Relaxed structures from a DFT study of gaseous GeMe3Et; name: ethyltrimethylgermane

They can include metastable forms and fragments. An ion may have rearranged or come apart. Learned potentials proposed many of the starting structures.

The neutral form of GeMe3Et (5 C, 1 Ge and 14 H atoms, singlet), relaxed in ωB97X-D3(BJ):
20
pbc="F F F"
Ge 0.401 -0.147 0.261
C 1.537 0.109 -1.308
H 0.984 -0.107 -2.235
H 2.41 -0.561 -1.268
H 1.903 1.146 -1.36
C 1.439 0.194 1.882
H 1.823 1.226 1.888
H 0.817 0.053 2.779
H 2.297 -0.492 1.947
C -0.261 -1.987 0.285
H -0.924 -2.152 1.148
H 0.576 -2.698 0.354
H -0.827 -2.214 -0.631
C -1.986 0.904 -1.062
C -1.114 1.093 0.182
H -1.406 1.056 -1.987
H -2.408 -0.114 -1.107
H -2.832 1.61 -1.087
H -1.714 0.96 1.098
H -0.717 2.122 0.222

The cation of GeMe3Et (5 C, 1 Ge and 14 H atoms, charge +1, doublet), relaxed in ωB97X-D3(BJ):
20
pbc="F F F"
Ge 0.631 -0.352 0.255
C 1.534 0.144 -1.368
H 0.952 -0.134 -2.257
H 2.489 -0.408 -1.393
H 1.764 1.219 -1.388
C 1.405 0.237 1.913
H 1.73 1.285 1.855
H 0.708 0.106 2.752
H 2.294 -0.388 2.105
C -0.333 -2.015 0.273
H -1.061 -2.05 1.096
H 0.405 -2.819 0.437
H -0.837 -2.201 -0.685
C -1.934 0.877 -1.051
C -1.148 1.129 0.179
H -1.366 1.066 -1.973
H -2.393 -0.122 -1.074
H -2.774 1.606 -1.045
H -1.559 0.801 1.145
H -0.506 2.019 0.223
